Relaxed surfaces of TaCuTi4Nb2Ba4Pb2O22 (P4/mmm)

Miller indices refer to the conventional cell with roughly a = 4.0 Å, c = 32.7 Å. A slab's termination, or an adsorbate's site, needn't be the most stable one. Unless it was free, the lattice is the bulk crystal's, which may come from another functional.

A (001) slab with H2O added as an adsorbate (8 Ba, 2 Cu, 2 H, 4 Nb, 45 O, 4 Pb, 2 Ta and 8 Ti atoms), relaxed in r2SCAN with the first 19 atoms held:
75
Lattice="5.5931 0 0 0 5.5931 0 0 0 48.3138" pbc="T T F"
Cu 1.357 4.129 8.057
O 2.627 2.849 8.346
O 0.095 5.422 8.33
Nb 2.775 2.701 10.122
Nb 5.561 5.506 10.113
O 4.195 1.406 10.387
O 1.35 1.389 10.534
O 4.121 4.213 10.497
O 1.351 4.182 10.724
Pb 0.006 2.632 12.337
Pb 2.748 5.378 12.365
O 5.492 0.088 12.537
O 2.823 2.803 12.53
Ti 2.781 2.707 14.332
Ti 5.546 5.525 14.327
O 1.355 1.466 14.542
O 1.359 4.261 14.504
O 4.152 1.452 14.606
O 4.153 4.251 14.565
Ba 2.756 0.004 16.488
Ba 5.561 2.806 16.487
O 5.565 0.015 16.722
O 2.749 2.823 16.722
Ti 2.762 2.796 18.522
Ti 5.56 5.592 18.522
O 1.362 1.428 18.721
O 4.156 1.435 18.714
O 1.352 4.225 18.725
O 4.152 4.231 18.718
Ba 2.758 0.02 20.624
Ba 5.554 2.816 20.624
O 5.553 0.023 20.933
O 2.758 2.817 20.933
Ta 5.554 0.021 22.907
O 4.063 1.326 22.908
O 1.266 1.512 22.908
Ta 2.757 2.817 22.907
O 4.249 4.122 22.906
O 1.452 4.308 22.906
O 5.553 0.018 24.881
O 2.759 2.817 24.881
Ba 2.757 0.021 25.19
Ba 5.552 2.818 25.19
O 1.365 1.406 27.088
O 4.163 1.41 27.096
O 1.36 4.2 27.093
O 4.155 4.209 27.099
Ti 5.544 0.038 27.292
Ti 2.745 2.833 27.291
O 5.561 0.024 29.092
O 2.746 2.81 29.092
Ba 2.749 0.034 29.327
Ba 5.551 2.826 29.326
O 4.158 1.381 31.244
O 4.155 4.177 31.213
O 1.361 1.368 31.308
O 1.358 4.169 31.265
Ti 5.53 0.109 31.482
Ti 2.758 2.925 31.479
O 2.824 2.829 33.28
O 5.486 5.542 33.278
Pb 2.718 0.243 33.457
Pb 5.528 3.006 33.486
O 1.378 1.424 35.147
O 4.126 1.427 35.285
O 1.339 4.237 35.252
O 4.193 4.206 35.469
Nb 5.543 0.131 35.673
Nb 2.727 2.912 35.672
O 0.143 0.296 37.442
O 2.513 2.71 37.435
Cu 0.756 2.065 37.971
H 4.115 3.202 38.396
H 5.224 4.3 38.387
O 5.029 3.39 38.679

A (001) slab with NH3 added as an adsorbate (8 Ba, 2 Cu, 3 H, 1 N, 4 Nb, 44 O, 4 Pb, 2 Ta and 8 Ti atoms), relaxed in r2SCAN with the first 19 atoms held:
76
Lattice="5.5931 0 0 0 5.5931 0 0 0 48.3138" pbc="T T F"
Cu 1.357 4.129 8.057
O 2.627 2.849 8.346
O 0.095 5.422 8.33
Nb 2.775 2.701 10.122
Nb 5.561 5.506 10.113
O 4.195 1.406 10.387
O 1.35 1.389 10.534
O 4.121 4.213 10.497
O 1.351 4.182 10.724
Pb 0.006 2.632 12.337
Pb 2.748 5.378 12.365
O 5.492 0.088 12.537
O 2.823 2.803 12.53
Ti 2.781 2.707 14.332
Ti 5.546 5.525 14.327
O 1.355 1.466 14.542
O 1.359 4.261 14.504
O 4.152 1.452 14.606
O 4.153 4.251 14.565
Ba 2.756 0.004 16.487
Ba 5.561 2.806 16.487
O 5.564 0.018 16.722
O 2.749 2.826 16.722
Ti 2.762 2.792 18.522
Ti 5.56 5.588 18.522
O 1.363 1.437 18.721
O 4.155 1.445 18.714
O 1.351 4.234 18.725
O 4.153 4.241 18.718
Ba 2.759 0.024 20.624
Ba 5.554 2.821 20.625
O 5.553 0.03 20.933
O 2.758 2.824 20.933
Ta 5.554 0.026 22.907
O 4.063 1.331 22.907
O 1.266 1.517 22.908
Ta 2.757 2.822 22.907
O 4.248 4.128 22.905
O 1.452 4.313 22.906
O 5.552 0.022 24.88
O 2.758 2.821 24.881
Ba 2.757 0.027 25.19
Ba 5.552 2.824 25.19
O 1.361 1.404 27.086
O 4.163 1.41 27.095
O 1.36 4.2 27.092
O 4.151 4.207 27.1
Ti 5.549 0.059 27.291
Ti 2.751 2.854 27.291
O 5.563 0.036 29.092
O 2.744 2.818 29.091
Ba 2.75 0.048 29.327
Ba 5.554 2.839 29.326
O 4.157 1.393 31.242
O 4.154 4.19 31.202
O 1.361 1.383 31.314
O 1.358 4.182 31.268
Ti 5.533 0.12 31.482
Ti 2.766 2.938 31.479
O 2.839 2.856 33.281
O 5.47 5.547 33.277
Pb 2.74 0.249 33.457
Pb 5.552 3.015 33.487
O 1.362 1.46 35.111
O 1.356 4.266 35.243
O 4.119 1.428 35.28
O 4.21 4.21 35.516
Nb 5.56 0.145 35.671
Nb 2.737 2.916 35.662
O 0.195 0.382 37.421
O 2.461 2.677 37.408
Cu 0.676 2.194 38.031
H 4.045 3.208 38.503
H 5.204 4.382 38.52
N 4.988 3.432 38.831
H 4.966 3.438 39.844

A (001) slab (8 Ba, 2 Cu, 4 Nb, 44 O, 4 Pb, 2 Ta and 8 Ti atoms), relaxed in r2SCAN with the first 19 atoms held:
72
Lattice="5.5931 0 0 0 5.5931 0 0 0 48.3138" pbc="T T F"
Cu 1.357 4.129 8.057
O 2.627 2.849 8.346
O 0.095 5.422 8.33
Nb 2.775 2.701 10.122
Nb 5.561 5.506 10.113
O 4.195 1.406 10.387
O 1.35 1.389 10.534
O 4.121 4.213 10.497
O 1.351 4.182 10.724
Pb 0.006 2.632 12.337
Pb 2.748 5.378 12.365
O 5.492 0.088 12.537
O 2.823 2.803 12.53
Ti 2.781 2.707 14.332
Ti 5.546 5.525 14.327
O 1.355 1.466 14.542
O 1.359 4.261 14.504
O 4.152 1.452 14.606
O 4.153 4.251 14.565
Ba 2.756 0.003 16.487
Ba 5.561 2.806 16.487
O 5.565 0.018 16.721
O 2.749 2.826 16.721
Ti 2.761 2.793 18.521
Ti 5.559 5.589 18.521
O 1.363 1.439 18.721
O 4.156 1.446 18.714
O 1.352 4.235 18.726
O 4.153 4.242 18.719
Ba 2.759 0.026 20.625
Ba 5.555 2.822 20.626
O 5.553 0.03 20.935
O 2.759 2.824 20.935
Ta 5.554 0.028 22.909
O 4.059 1.329 22.91
O 1.262 1.523 22.91
Ta 2.758 2.824 22.909
O 4.254 4.125 22.909
O 1.457 4.32 22.908
O 5.554 0.026 24.883
O 2.759 2.824 24.883
Ba 2.758 0.03 25.192
Ba 5.554 2.827 25.192
O 1.364 1.407 27.093
O 4.164 1.413 27.1
O 1.361 4.203 27.097
O 4.154 4.21 27.104
Ti 5.551 0.059 27.297
Ti 2.752 2.855 27.296
O 5.563 0.037 29.097
O 2.748 2.822 29.097
Ba 2.751 0.051 29.331
Ba 5.555 2.843 29.331
O 4.156 4.194 31.217
O 1.364 1.384 31.317
O 4.159 1.398 31.251
O 1.36 4.185 31.275
Ti 5.529 0.124 31.491
Ti 2.763 2.942 31.487
O 2.825 2.843 33.288
O 5.49 5.56 33.283
Pb 2.705 0.267 33.451
Pb 5.549 3.015 33.485
O 1.344 1.466 35.093
O 4.115 1.441 35.327
O 1.346 4.265 35.287
O 4.188 4.235 35.431
Nb 5.537 0.136 35.706
Nb 2.749 2.941 35.701
O 0.086 0.223 37.486
O 2.612 2.8 37.478
Cu 1.347 1.516 37.764
